Relaxed surfaces of HfPtPd2 (P4/mmm)

Miller indices refer to the conventional cell with roughly a = 4.0 Å, c = 4.0 Å. A slab's termination, or an adsorbate's site, needn't be the most stable one. Unless it was free, the lattice is the bulk crystal's, which may come from another functional.

A (111) slab (4 Hf, 8 Pd and 4 Pt atoms), relaxed in RPBE:
16
Lattice="5.6976 0 0 2.8488 4.9851 0 0 0 22.0134" pbc="T T F"
Pd 4.288 2.48 7.47
Pd 7.107 2.48 7.47
Pt 5.698 4.946 7.513
Hf 2.849 4.967 7.654
Hf 5.698 3.363 9.686
Pt 2.849 3.36 9.839
Pd 1.424 0.887 9.859
Pd 4.274 0.887 9.859
Pt 5.698 1.727 12.175
Pd 4.273 4.2 12.155
Pd 7.122 4.2 12.155
Hf 2.849 1.723 12.328
Hf 5.698 0.119 14.359
Pt 2.849 0.14 14.5
Pd 4.259 2.606 14.543
Pd 7.136 2.606 14.543

A (111) slab with C added as an adsorbate (1 C, 4 Hf, 8 Pd and 4 Pt atoms), relaxed in RPBE with the first 8 atoms held:
17
Lattice="5.6976 0 0 2.8488 4.9851 0 0 0 22.0134" pbc="T T F"
Pd 4.288 2.48 6.22
Pd 7.107 2.48 6.22
Pt 5.698 4.946 6.263
Hf 2.849 4.967 6.404
Hf 5.698 3.363 8.436
Pd 1.424 0.887 8.609
Pd 4.274 0.887 8.609
Pt 2.849 3.36 8.589
Pt 5.698 1.727 10.931
Pd 4.263 4.229 10.917
Pd 7.103 4.208 10.915
Hf 2.863 1.743 10.987
Hf 5.558 0.098 13.222
Pd 4.19 2.607 13.245
Pt 2.797 0.083 13.31
Pd 7.046 2.639 13.332
C 1.522 0.985 14.415

A (111) slab with C added as an adsorbate (1 C, 4 Hf, 8 Pd and 4 Pt atoms), relaxed in RPBE with the first 8 atoms held:
17
Lattice="5.6976 0 0 2.8488 4.9851 0 0 0 22.0134" pbc="T T F"
Pd 4.288 2.48 6.22
Pd 7.107 2.48 6.22
Pt 5.698 4.946 6.263
Hf 2.849 4.967 6.404
Hf 5.698 3.363 8.436
Pd 1.424 0.887 8.609
Pd 4.274 0.887 8.609
Pt 2.849 3.36 8.589
Pt 5.686 1.717 10.928
Pd 4.286 4.204 10.908
Pd 7.129 4.223 10.913
Hf 2.845 1.738 10.995
Hf 5.696 0.114 13.214
Pd 1.523 2.536 13.225
Pt 2.992 0.054 13.292
Pd 4.378 2.537 13.344
C 4.484 4.244 14.389

A (111) slab with C added as an adsorbate (1 C, 4 Hf, 8 Pd and 4 Pt atoms), relaxed in RPBE with the first 8 atoms held:
17
Lattice="5.6976 0 0 2.8488 4.9851 0 0 0 22.0134" pbc="T T F"
Pd 4.288 2.48 6.22
Pd 7.107 2.48 6.22
Pt 5.698 4.946 6.263
Hf 2.849 4.967 6.404
Hf 5.698 3.363 8.436
Pd 1.424 0.887 8.609
Pd 4.274 0.887 8.609
Pt 2.849 3.36 8.589
Hf 2.849 1.733 10.938
Pd 4.274 4.221 10.944
Pd 7.121 4.221 10.944
Pt 5.698 1.744 10.96
Hf 5.698 0.17 13.121
Pt 2.849 0.095 13.33
Pd 4.283 2.672 13.341
Pd 7.113 2.672 13.341
C 2.849 1.703 14.342
